Relaxed point defects in La15Pt44B16 (P4)

Each is one defect in a periodic cell, named by the atoms that it adds and removes. Nearby atoms may have rearranged, and its site needn't be the most stable one. Unless it was free, the lattice is the bulk crystal's, which may come from another functional.

One interstitial C atom (B16CLa15Pt44), relaxed in r2SCAN with the lattice free:
76
Lattice="9.0291 0 0 0 9.0291 0 0 0 15.408" pbc="T T T"
Pt 7.211 0.888 0.003
Pt 0.899 1.819 0.003
Pt 0.006 4.51 0.013
Pt 8.142 7.2 0.003
Pt 1.83 8.131 0.003
Pt 4.52 9.024 0.013
B 5.371 1.813 0.948
B 1.823 3.659 0.948
B 7.217 5.36 0.948
B 3.67 7.206 0.948
B 0.006 9.024 0.906
La 2.725 0.905 2.511
La 8.125 2.715 2.511
La 4.52 4.51 2.491
La 0.916 6.304 2.511
La 6.315 8.114 2.511
Pt 0.006 9.024 3.037
Pt 5.425 1.803 3.074
Pt 1.814 3.605 3.074
Pt 7.227 5.414 3.074
Pt 3.616 7.216 3.074
Pt 7.231 0.898 5.131
Pt 0.909 1.799 5.131
Pt 3.619 2.705 5.137
Pt 6.325 3.609 5.137
Pt 0.006 4.51 5.14
Pt 2.716 5.41 5.137
Pt 5.421 6.314 5.137
Pt 8.132 7.22 5.131
Pt 1.81 8.121 5.131
Pt 4.52 9.024 5.14
B 5.427 1.804 6.086
B 1.815 3.603 6.086
B 7.226 5.416 6.086
B 3.613 7.215 6.086
B 0.006 9.024 6.067
La 2.725 0.9 7.637
La 8.13 2.714 7.637
La 0.91 6.305 7.637
La 6.316 8.119 7.637
La 4.52 4.51 7.652
Pt 5.423 1.803 8.208
Pt 1.813 3.607 8.208
Pt 7.227 5.412 8.208
Pt 3.618 7.216 8.208
Pt 0.006 9.024 8.185
Pt 7.229 0.894 10.25
Pt 0.905 1.8 10.25
Pt 8.136 7.219 10.25
Pt 1.811 8.125 10.25
Pt 3.614 2.702 10.282
Pt 6.328 3.603 10.282
Pt 0.006 4.51 10.283
Pt 2.713 5.416 10.282
Pt 5.427 6.317 10.282
Pt 4.52 9.024 10.282
B 5.422 1.789 11.211
B 1.8 3.608 11.211
B 7.241 5.411 11.211
B 3.619 7.23 11.211
B 0.006 9.024 11.292
La 2.604 0.875 12.773
La 8.155 2.593 12.773
La 4.52 4.51 12.754
La 0.886 6.426 12.773
La 6.437 8.144 12.773
C 0.006 9.024 12.794
Pt 5.393 1.781 13.329
Pt 1.792 3.637 13.329
Pt 7.249 5.382 13.329
Pt 3.648 7.238 13.329
B 0.006 9.024 14.256
Pt 3.591 2.717 15.406
Pt 6.313 3.58 15.406
Pt 2.728 5.439 15.406
Pt 5.45 6.302 15.406
